Relaxed structures from a DFT study of a vacancy of Al in AlAs (F-43m)

They can include metastable forms and reference structures, such as a clean host or a free molecule. Learned potentials proposed many of the starting structures, and made any amorphous part.

A periodic cell (Al127As128, charge +1, net moment 2 μB), relaxed in r2SCAN:
255
Lattice="-11.3575 11.3575 11.3575 11.3575 -11.3575 11.3575 11.3575 11.3575 -11.3575" pbc="T T T"
Al 11.357 8.52 -8.519
Al 8.518 11.357 -8.517
As 12.778 7.101 -7.099
As 9.938 9.938 -7.099
As 7.097 12.776 -7.098
Al 11.363 5.68 -5.682
Al 8.522 8.516 -5.682
Al 5.679 11.356 -5.68
Al 11.357 11.355 -5.678
Al 8.514 14.192 -5.676
Al 5.675 17.032 -5.676
As 12.775 4.262 -4.255
As 4.262 7.096 -4.263
As 9.941 7.096 -4.261
As 7.101 9.935 -4.263
As 7.095 15.614 -4.256
As 4.258 18.45 -4.252
Al 11.36 2.837 -2.837
Al 17.045 2.851 -2.827
Al 2.847 5.675 -2.842
Al 8.523 5.674 -2.844
Al 14.205 5.682 -2.835
Al 5.686 8.511 -2.848
Al 11.362 8.516 -2.843
Al 8.521 11.349 -2.842
Al 2.842 11.355 -2.844
Al 5.675 14.192 -2.84
As 1.42 1.418 -1.419
As 7.099 1.419 -1.42
As 12.777 1.42 -1.415
As 18.457 1.422 -1.414
As 4.261 4.253 -1.423
As 9.939 4.258 -1.42
As 15.618 4.263 -1.413
As 7.103 7.094 -1.425
As 12.778 7.098 -1.42
As 4.265 9.932 -1.43
As 9.944 9.936 -1.423
As 7.102 12.779 -1.422
As 4.261 15.605 -1.407
Al 5.679 -0.002 0
Al 11.356 -0.001 0.003
Al 17.036 0.002 0.004
Al 2.841 2.837 0
Al 8.521 2.835 -0.002
Al 14.198 2.84 0.003
Al 0.003 5.677 0.003
Al 5.687 5.667 -0.011
Al 11.362 5.675 -0.002
Al 2.862 8.51 -0.008
Al 8.53 8.509 -0.011
Al 5.687 11.335 -0.007
Al 0.011 11.382 0.012
Al 2.814 14.186 0.012
Al 5.675 17.037 0.006
As 7.097 -1.419 1.422
As 12.776 -1.42 1.422
As 18.455 -1.419 1.421
As -1.42 1.418 1.421
As 4.259 1.418 1.419
As 9.937 1.419 1.422
As 15.617 1.421 1.422
As 1.419 4.255 1.42
As 7.099 4.254 1.418
As 12.778 4.259 1.422
As 4.262 7.08 1.41
As 9.943 7.098 1.418
As 1.398 9.884 1.398
As 7.117 9.935 1.41
As 4.312 12.799 1.398
As 1.419 15.625 1.419
As 1.416 21.295 1.417
Al 5.679 -2.837 2.841
Al 11.357 -2.84 2.842
Al 2.838 0 2.839
Al 8.518 -0.001 2.84
Al 14.196 0.001 2.84
Al -0.001 2.837 2.841
Al 5.679 2.836 2.838
Al 11.353 2.843 2.837
Al 17.036 2.839 2.842
Al -2.843 5.675 2.848
Al 2.837 5.672 2.838
Al 8.511 5.685 2.826
Al 14.198 5.679 2.84
Al 5.664 8.533 2.793
Al 11.361 8.518 2.838
Al -2.845 11.355 2.843
Al 8.525 11.359 2.838
Al 0.011 14.186 2.815
Al 2.842 17.041 2.843
Al -0.008 8.51 2.863
Al 5.687 14.205 2.863
As 7.101 -4.255 4.262
As 12.779 -4.258 4.259
As 4.26 -1.419 4.261
As 9.938 -1.419 4.26
As 15.618 -1.421 4.259
As 1.419 1.418 4.26
As 7.098 1.419 4.259
As 12.774 1.423 4.26
As -1.424 4.253 4.261
As 4.256 4.255 4.257
As 9.929 4.268 4.259
As 15.615 4.258 4.26
As -4.264 7.096 4.262
As 1.409 7.08 4.263
As 7.082 7.115 4.257
As 12.778 7.099 4.259
As -1.431 9.932 4.266
As 4.264 9.933 4.265
As 9.942 9.941 4.257
As 1.398 12.799 4.313
As 7.117 12.788 4.263
As -1.408 15.605 4.261
As 4.265 15.628 4.266
As -4.253 18.45 4.259
Al 5.686 -5.669 5.686
Al 11.362 -5.675 5.682
Al 2.841 -2.837 5.68
Al 8.522 -2.836 5.681
Al 14.198 -2.84 5.677
Al 5.681 0.001 5.682
Al 11.357 0.001 5.677
Al 2.837 2.836 5.68
Al 8.513 2.842 5.675
Al 14.195 2.84 5.677
Al -0.012 5.667 5.688
Al 5.668 5.682 5.669
Al 11.355 5.684 5.675
Al -2.849 8.511 5.686
Al 2.792 8.533 5.664
Al 8.515 8.529 5.669
Al 14.196 8.516 5.682
Al -0.008 11.335 5.688
Al -5.681 11.356 5.68
Al 5.664 11.405 5.664
Al -2.84 14.192 5.676
Al 2.862 14.205 5.688
Al -5.677 17.032 5.676
As 7.103 -7.093 7.103
As 12.778 -7.098 7.1
As 4.261 -4.254 7.101
As 9.941 -4.256 7.101
As 1.421 -1.419 7.098
As 7.105 -1.419 7.105
As 12.778 -1.418 7.097
As -1.421 1.419 7.1
As 4.258 1.419 7.099
As 9.936 1.423 7.096
As 15.615 1.419 7.097
As 1.417 4.254 7.1
As 7.093 4.265 7.094
As 12.774 4.261 7.097
As -1.425 7.094 7.103
As 4.257 7.115 7.083
As 9.931 7.104 7.094
As -4.264 9.935 7.101
As 1.409 9.935 7.117
As 7.082 9.94 7.083
As -7.099 12.776 7.098
As -1.422 12.779 7.102
As 4.262 12.788 7.118
As -4.257 15.614 7.096
Al 11.362 -8.516 8.522
Al 8.523 -5.673 8.523
Al 5.681 -2.836 8.523
Al 11.363 -2.836 8.518
Al 2.839 -0.001 8.519
Al 8.522 0.008 8.523
Al -0.002 2.835 8.522
Al 5.674 2.842 8.514
Al 11.352 2.845 8.512
Al -2.845 5.674 8.523
Al 2.825 5.685 8.512
Al 8.512 5.685 8.513
Al 14.189 5.674 8.523
Al -5.683 8.516 8.523
Al -0.012 8.509 8.531
Al 5.668 8.529 8.516
Al 11.355 8.523 8.514
Al -2.843 11.349 8.522
Al -8.517 11.357 8.519
Al 2.837 11.359 8.526
Al 8.511 11.372 8.512
Al -5.677 14.192 8.515
As 9.939 -7.097 9.94
As 7.101 -4.256 9.941
As 12.775 -4.262 9.936
As 4.259 -1.419 9.939
As 9.949 -1.422 9.95
As 1.421 1.419 9.938
As 7.096 1.423 9.937
As 12.776 1.421 9.93
As -1.421 4.258 9.94
As 4.258 4.268 9.929
As 9.934 4.263 9.935
As -4.262 7.096 9.941
As 1.417 7.098 9.943
As 7.093 7.104 9.932
As 12.774 7.101 9.937
As -7.1 9.938 9.939
As -1.424 9.936 9.944
As 4.256 9.941 9.943
As 9.929 9.938 9.929
Al 11.353 -11.355 11.354
Al 8.521 -8.516 11.362
Al 5.681 -5.675 11.363
Al 2.841 -2.84 11.358
Al 8.517 -2.836 11.363
Al 0.003 -0.001 11.357
Al 5.676 0.001 11.357
Al -2.838 2.837 11.361
Al 2.836 2.843 11.354
Al 8.511 2.845 11.352
Al -0.002 5.675 11.362
Al 5.674 5.684 11.355
Al 11.352 5.685 11.352
Al -8.52 8.52 11.357
Al -2.844 8.516 11.363
Al 2.837 8.518 11.362
Al 8.513 8.523 11.355
As 7.099 -7.098 12.779
As 4.259 -4.258 12.779
As 9.935 -4.262 12.776
As 1.421 -1.42 12.777
As 7.096 -1.418 12.779
As -1.416 1.42 12.777
As 4.259 1.423 12.774
As 9.929 1.421 12.777
As -4.256 4.262 12.776
As 1.421 4.259 12.778
As 7.096 4.261 12.775
As -7.1 7.101 12.779
As -1.421 7.098 12.778
As 4.258 7.099 12.779
As 9.936 7.101 12.775
Al 5.677 -2.84 14.199
Al 2.839 0.001 14.197
Al 0.003 2.84 14.199
Al 5.676 2.84 14.196
Al -2.836 5.682 14.205
Al 2.839 5.679 14.198
Al 8.522 5.674 14.189
Al 5.681 8.516 14.196
As 4.259 -1.421 15.619
As 1.421 1.42 15.617
As 7.096 1.419 15.616
As -1.414 4.263 15.619
As 4.259 4.258 15.616
Al 0.004 0.002 17.037
Al 2.841 2.839 17.037
Al -2.828 2.851 17.046
As 1.421 -1.419 18.456
As -1.415 1.422 18.457

A periodic cell (Al127As128, charge +1, net moment 2 μB), relaxed in HSE06:
255
Lattice="-11.3653 11.3653 11.3653 11.3653 -11.3653 11.3653 11.3653 11.3653 -11.3653" pbc="T T T"
Al 11.364 8.527 -8.526
Al 8.523 11.365 -8.523
As 12.786 7.107 -7.104
As 9.945 9.945 -7.104
As 7.102 12.784 -7.104
Al 11.368 5.688 -5.684
Al 8.527 8.522 -5.686
Al 8.52 14.202 -5.681
As 12.78 4.273 -4.25
As 9.946 7.103 -4.263
As 7.106 9.943 -4.267
As 7.101 15.626 -4.261
As 4.261 18.466 -4.259
Al 2.848 5.673 -2.85
Al 5.691 8.515 -2.853
Al 8.533 11.358 -2.85
Al 11.366 2.84 -2.834
Al 17.058 2.853 -2.826
Al 8.528 5.678 -2.846
Al 14.214 5.692 -2.832
Al 11.37 8.523 -2.845
Al 5.68 14.203 -2.846
As 1.421 1.419 -1.42
As 7.1 1.421 -1.417
As 12.785 1.421 -1.415
As 18.47 1.421 -1.415
As 4.262 4.256 -1.424
As 9.944 4.261 -1.419
As 15.628 4.266 -1.414
As 7.107 7.099 -1.425
As 12.785 7.106 -1.417
As 4.267 9.939 -1.436
As 9.95 9.943 -1.424
As 7.114 12.791 -1.431
As 4.266 15.626 -1.419
Al 5.68 -0.002 0.002
Al 11.364 -0.001 0.005
Al 17.048 0.001 0.005
Al 2.842 2.837 -0.001
Al 8.526 2.837 0
Al 14.207 2.842 0.005
Al 0.001 5.676 0.002
Al 5.693 5.668 -0.012
Al 11.369 5.68 0
Al 2.874 8.493 -0.029
Al 8.538 8.513 -0.012
Al 5.713 11.332 -0.029
Al 2.808 14.219 -0.012
As 1.336 9.833 1.337
As 4.373 12.87 1.337
As 1.418 -1.42 1.419
As 7.102 -1.42 1.423
As 12.786 -1.42 1.422
As 18.468 -1.42 1.422
As -1.421 1.419 1.422
As 4.261 1.419 1.421
As 9.944 1.42 1.423
As 15.626 1.42 1.422
As 1.419 4.257 1.42
As 7.104 4.257 1.42
As 12.786 4.262 1.423
As 18.466 4.259 1.421
As 4.265 7.082 1.411
As 9.949 7.101 1.42
As 7.124 9.941 1.411
As 1.418 15.64 1.419
Al 5.683 -2.838 2.843
Al 11.366 -2.84 2.844
Al 17.048 -2.842 2.841
Al 2.84 -0.001 2.841
Al 8.523 0 2.842
Al 14.205 0.001 2.842
Al -0.002 2.837 2.843
Al 5.683 2.837 2.84
Al 11.362 2.844 2.841
Al 17.046 2.839 2.844
Al -2.851 5.673 2.849
Al 2.839 5.67 2.84
Al 8.522 5.684 2.833
Al 14.206 5.683 2.842
Al 5.691 8.515 2.79
Al 11.369 8.523 2.84
Al 8.536 11.366 2.84
Al -0.013 14.219 2.808
Al 2.842 17.058 2.843
Al -0.03 8.493 2.875
Al 5.713 14.236 2.875
As 7.106 -4.257 4.264
As 12.787 -4.261 4.262
As 4.262 -1.42 4.263
As 9.945 -1.42 4.262
As 15.627 -1.421 4.261
As 1.42 1.419 4.262
As 7.102 1.42 4.262
As 12.783 1.423 4.262
As -1.425 4.256 4.263
As 4.26 4.257 4.261
As 9.939 4.267 4.262
As 15.625 4.261 4.262
As 1.41 7.082 4.266
As 7.094 7.112 4.262
As 12.786 7.104 4.262
As -1.436 9.939 4.268
As 4.319 9.887 4.319
As 9.949 9.946 4.261
As 7.124 12.796 4.266
As -1.42 15.626 4.267
As 4.267 15.642 4.268
As -4.26 18.466 4.262
As 1.336 12.87 4.374
Al 5.691 -5.671 5.692
Al 11.37 -5.679 5.684
Al 2.843 -2.838 5.684
Al 8.527 -2.837 5.684
Al 14.208 -2.842 5.68
Al 0.001 -0.002 5.681
Al 5.683 0.001 5.684
Al 11.364 0.002 5.68
Al 17.048 -0.002 5.68
Al 2.839 2.837 5.683
Al 8.519 2.844 5.679
Al 14.204 2.842 5.68
Al -0.012 5.668 5.694
Al 5.675 5.681 5.676
Al 11.362 5.687 5.679
Al 17.043 5.679 5.684
Al -2.854 8.515 5.692
Al 2.789 8.515 5.692
Al 8.525 8.531 5.676
Al 14.205 8.523 5.684
Al -0.03 11.332 5.714
Al 5.691 11.417 5.692
Al -2.847 14.203 5.681
Al 2.874 14.236 5.714
As 7.107 -7.099 7.108
As 4.263 -4.257 7.106
As 9.946 -4.261 7.104
As 15.628 -4.265 7.099
As 1.422 -1.42 7.103
As 7.105 -1.42 7.106
As 12.786 -1.42 7.1
As -1.418 1.421 7.101
As 4.261 1.42 7.103
As 9.942 1.423 7.1
As 15.626 1.42 7.1
As 1.419 4.257 7.105
As 7.099 4.267 7.1
As 12.783 4.264 7.1
As -1.426 7.099 7.108
As 4.261 7.112 7.095
As 9.939 7.107 7.1
As -4.267 9.943 7.106
As 1.41 9.941 7.125
As 7.094 9.944 7.095
As -7.104 12.784 7.103
As -1.432 12.791 7.115
As 4.265 12.796 7.125
As -4.262 15.626 7.102
Al 11.369 -8.524 8.527
Al 8.528 -5.678 8.529
Al 5.684 -2.837 8.527
Al 11.368 -2.839 8.519
Al 2.841 0 8.524
Al 8.522 0.007 8.522
Al 14.208 -0.002 8.514
Al -0.001 2.837 8.527
Al 5.679 2.844 8.52
Al 11.357 2.849 8.515
Al -2.847 5.678 8.529
Al 2.832 5.684 8.523
Al 8.518 5.688 8.519
Al 14.199 5.684 8.522
Al -5.687 8.522 8.527
Al -0.012 8.513 8.539
Al 5.675 8.531 8.525
Al 11.362 8.527 8.52
Al -8.524 11.365 8.524
Al -2.851 11.358 8.534
Al 2.839 11.366 8.537
Al 8.522 11.374 8.523
Al -5.682 14.202 8.521
As 9.944 -7.105 9.945
As 7.103 -4.261 9.946
As 12.78 -4.274 9.934
As 4.261 -1.42 9.946
As 9.945 -1.426 9.946
As 1.422 1.42 9.945
As 7.099 1.423 9.942
As 12.783 1.423 9.932
As -1.42 4.261 9.945
As 4.261 4.267 9.94
As 9.94 4.266 9.941
As -4.264 7.103 9.946
As 1.419 7.102 9.95
As 7.099 7.107 9.94
As 12.783 7.107 9.943
As -7.105 9.945 9.946
As 4.26 9.946 9.95
As 9.939 9.945 9.94
As -1.425 9.944 9.951
Al 11.362 -11.365 11.363
Al 8.526 -8.524 11.37
Al 5.683 -5.679 11.371
Al 2.843 -2.84 11.367
Al 8.518 -2.839 11.369
Al 0.004 -0.001 11.364
Al 5.679 0.002 11.364
Al 11.352 0.033 11.353
Al -2.835 2.84 11.367
Al 2.84 2.844 11.363
Al 8.514 2.849 11.358
Al -5.685 5.688 11.369
Al -0.001 5.68 11.37
Al 5.679 5.687 11.363
Al 11.357 5.692 11.358
Al -8.527 8.527 11.364
Al -2.845 8.523 11.371
Al 2.839 8.523 11.37
Al 8.519 8.527 11.363
As 4.261 -4.261 12.788
As 9.933 -4.274 12.781
As 1.422 -1.42 12.786
As 7.099 -1.42 12.787
As -1.416 1.421 12.785
As 4.261 1.423 12.784
As 9.931 1.423 12.784
As -4.251 4.273 12.781
As 1.422 4.262 12.787
As 7.099 4.264 12.784
As -7.105 7.107 12.787
As -1.418 7.106 12.786
As 4.261 7.104 12.787
As 9.942 7.106 12.784
Al 5.679 -2.842 14.209
Al 2.842 0.001 14.206
Al 8.513 -0.002 14.209
Al 0.004 2.842 14.208
Al 5.679 2.842 14.205
Al -2.833 5.692 14.214
Al 2.841 5.683 14.207
Al 8.522 5.684 14.2
As 7.098 -4.265 15.629
As 4.261 -1.421 15.628
As 1.422 1.42 15.627
As 7.099 1.42 15.627
As -1.415 4.266 15.629
As 4.261 4.261 15.626
Al 0.004 0.001 17.049
Al 5.679 -0.002 17.049
Al 2.843 2.839 17.046
Al 5.684 5.679 17.044
Al -2.827 2.853 17.059
As 1.421 -1.42 18.469
As -1.416 1.421 18.471
As 1.42 4.259 18.466

A periodic cell (Al127As128, charge +1), relaxed in HSE06:
255
Lattice="-11.3653 11.3653 11.3653 11.3653 -11.3653 11.3653 11.3653 11.3653 -11.3653" pbc="T T T"
As 9.942 12.784 -9.944
Al 11.362 8.529 -8.526
As 12.785 7.11 -7.104
As 9.942 9.946 -7.103
Al 11.366 5.69 -5.687
Al 8.524 8.524 -5.685
Al 5.681 11.364 -5.683
Al 11.363 11.364 -5.681
Al 8.517 14.201 -5.679
As 7.102 4.261 -4.263
As 4.262 7.103 -4.262
As 9.945 7.104 -4.263
As 7.103 9.944 -4.262
As 4.26 12.785 -4.261
As 9.941 12.785 -4.258
As 7.099 15.624 -4.257
As 4.26 18.466 -4.258
Al 17.055 2.85 -2.834
Al 2.848 5.68 -2.841
Al 8.528 5.678 -2.846
Al 14.213 5.685 -2.842
Al 5.69 8.516 -2.848
Al 11.369 8.523 -2.845
Al 8.525 11.358 -2.841
Al 5.677 14.202 -2.84
As 1.421 1.419 -1.42
As 12.786 1.42 -1.421
As 18.469 1.422 -1.42
As 4.263 4.256 -1.422
As 9.947 4.259 -1.425
As 15.627 4.263 -1.42
As 1.416 7.103 -1.415
As 7.108 7.098 -1.423
As 12.786 7.101 -1.424
As 4.265 9.941 -1.429
As 9.95 9.943 -1.422
As 7.103 12.789 -1.415
As 4.265 15.628 -1.415
Al 11.365 -0.002 0.001
Al 17.047 0.002 0.001
Al 2.842 2.836 0
Al 8.529 2.836 -0.003
Al 14.208 2.841 0.001
Al 0.001 5.676 0.005
Al 5.694 5.667 -0.01
Al 11.37 5.677 -0.003
Al 2.879 8.506 -0.007
Al 8.539 8.512 -0.01
Al 5.7 11.327 -0.007
Al 2.802 14.225 -0.007
As 1.418 -1.419 1.42
As 7.104 -1.419 1.421
As 12.786 -1.42 1.42
As 18.465 -1.419 1.42
As 4.263 1.419 1.42
As 9.947 1.419 1.42
As 15.626 1.42 1.42
As 1.419 4.255 1.422
As 7.108 4.254 1.419
As 12.787 4.259 1.42
As 18.464 4.258 1.42
As 4.27 7.08 1.417
As 9.952 7.098 1.419
As 15.625 7.102 1.421
As 1.33 9.855 1.358
As 7.126 9.936 1.417
As 4.351 12.876 1.358
As 1.411 15.651 1.417
Al 5.685 -2.836 2.843
Al 11.367 -2.838 2.843
Al 17.044 -2.838 2.84
Al 2.841 0 2.842
Al 8.525 0 2.842
Al 14.206 0 2.842
Al 19.886 0 2.842
Al -0.004 2.836 2.843
Al 5.685 2.836 2.84
Al 11.367 2.839 2.84
Al 17.044 2.839 2.843
Al 2.841 5.668 2.842
Al 8.534 5.672 2.833
Al 14.206 5.68 2.842
Al 5.715 8.491 2.803
Al 11.37 8.521 2.84
Al 8.538 11.365 2.842
Al -0.034 14.24 2.803
Al 2.841 17.063 2.842
Al -0.034 8.491 2.88
Al 5.715 14.24 2.88
As 7.108 -4.254 4.264
As 12.787 -4.259 4.263
As 18.464 -4.258 4.263
As 4.263 -1.419 4.263
As 9.947 -1.419 4.263
As 15.626 -1.42 4.263
As 1.418 1.419 4.263
As 7.104 1.419 4.262
As 12.786 1.42 4.263
As 18.465 1.419 4.263
As -1.427 4.254 4.264
As 4.262 4.255 4.261
As 9.948 4.258 4.263
As 15.625 4.259 4.263
As 1.411 7.08 4.266
As 7.115 7.091 4.266
As 12.787 7.102 4.262
As -1.445 9.936 4.266
As 4.351 9.855 4.325
As 9.951 9.944 4.261
As 7.126 12.795 4.266
As 1.33 12.876 4.325
As -1.433 15.639 4.266
As 4.27 15.651 4.266
Al 5.694 -5.666 5.693
Al 11.37 -5.677 5.686
Al 2.842 -2.836 5.683
Al 8.529 -2.835 5.686
Al 14.208 -2.841 5.682
Al 5.684 0.002 5.684
Al 11.365 0.002 5.682
Al 2.839 2.836 5.683
Al 8.522 2.841 5.681
Al 14.204 2.841 5.682
Al -0.013 5.667 5.693
Al 5.68 5.676 5.678
Al 11.365 5.684 5.681
Al 17.041 5.677 5.686
Al -2.858 8.512 5.693
Al 2.802 8.506 5.69
Al 8.53 8.526 5.678
Al 14.204 8.522 5.684
Al -0.019 11.327 5.69
Al 5.7 11.404 5.69
Al -2.849 14.205 5.678
Al 2.879 14.225 5.69
As 7.108 -7.098 7.106
As 12.786 -7.1 7.107
As 4.263 -4.256 7.106
As 9.947 -4.258 7.108
As 1.421 -1.419 7.103
As 7.105 -1.42 7.107
As 12.786 -1.419 7.104
As 4.26 1.419 7.103
As 9.943 1.422 7.103
As 1.418 4.256 7.106
As 7.102 4.262 7.102
As 12.784 4.263 7.103
As -1.427 7.098 7.107
As 4.265 7.103 7.098
As 9.944 7.104 7.102
As -4.269 9.943 7.106
As 1.416 9.941 7.112
As 7.103 9.941 7.098
As -1.422 12.789 7.098
As 4.265 12.79 7.112
As 1.416 15.628 7.098
Al 11.369 -8.523 8.528
Al 8.528 -5.678 8.529
Al 5.683 -2.837 8.528
Al 11.369 -2.837 8.525
Al 2.841 0 8.524
Al 8.521 0.008 8.525
Al 14.206 0 8.52
Al -0.002 2.837 8.528
Al 5.677 2.843 8.52
Al 11.356 2.85 8.517
Al -2.847 5.678 8.529
Al 2.833 5.68 8.524
Al 8.518 5.687 8.519
Al 14.198 5.685 8.525
Al -5.688 8.523 8.528
Al -0.009 8.516 8.531
Al 5.677 8.528 8.523
Al 11.363 8.529 8.52
Al -8.525 11.365 8.524
Al -2.844 11.358 8.524
Al 2.841 11.365 8.529
Al 8.525 11.373 8.524
Al -5.682 14.202 8.52
Al 0.004 14.202 8.523
As 9.945 -7.103 9.946
As 7.102 -4.261 9.946
As 4.26 -1.42 9.946
As 1.421 1.42 9.945
As 7.096 1.422 9.943
As 12.781 1.425 9.937
As -1.421 4.261 9.946
As 4.26 4.265 9.941
As 9.939 4.267 9.942
As -4.264 7.104 9.946
As 1.419 7.103 9.945
As 7.099 7.107 9.94
As 12.784 7.11 9.943
As -7.105 9.946 9.945
As -1.422 9.944 9.945
As 4.26 9.946 9.944
As 9.941 9.946 9.941
As -4.26 12.785 9.941
As 9.944 -1.424 9.95
Al 11.363 -11.364 11.364
Al 8.524 -8.524 11.368
Al 5.682 -5.681 11.368
Al 2.842 -2.843 11.364
Al 8.516 -2.84 11.37
Al 0.004 -0.002 11.365
Al 5.677 0.002 11.365
Al 11.346 0.039 11.358
Al -2.835 2.84 11.37
Al 2.839 2.843 11.364
Al 8.507 2.853 11.355
Al -5.685 5.69 11.37
Al 0 5.682 11.368
Al 5.676 5.689 11.362
Al 11.353 5.699 11.355
Al -8.527 8.529 11.365
Al -2.843 8.524 11.368
Al 2.839 8.525 11.366
Al 8.517 8.53 11.362
Al -5.682 11.364 11.364
As 9.932 -4.274 12.782
As 1.422 -1.422 12.785
As 7.096 -1.421 12.787
As -1.415 1.421 12.787
As 4.259 1.422 12.785
As 9.921 1.43 12.783
As -4.251 4.274 12.782
As 1.422 4.264 12.786
As 7.095 4.268 12.784
As -7.104 7.11 12.787
As -1.418 7.107 12.785
As 4.259 7.106 12.786
As 9.938 7.111 12.784
Al 8.512 -5.693 14.215
Al 5.677 -2.844 14.209
Al 2.841 0 14.207
Al 8.509 0 14.207
Al 0.005 2.844 14.209
Al 5.677 2.844 14.205
Al -2.831 5.694 14.215
Al 2.841 5.685 14.207
Al 8.512 5.694 14.198
As 7.095 -4.267 15.63
As 4.259 -1.422 15.628
As 1.422 1.423 15.628
As 7.096 1.421 15.627
As -1.414 4.268 15.63
As 4.26 4.264 15.627
Al 0.004 0.002 17.048
Al 5.677 -0.002 17.048
Al 2.842 2.843 17.049
Al 5.682 5.682 17.046
Al -2.826 2.853 17.058
As 1.421 -1.42 18.468
As -1.415 1.422 18.471
As 4.26 1.42 18.468
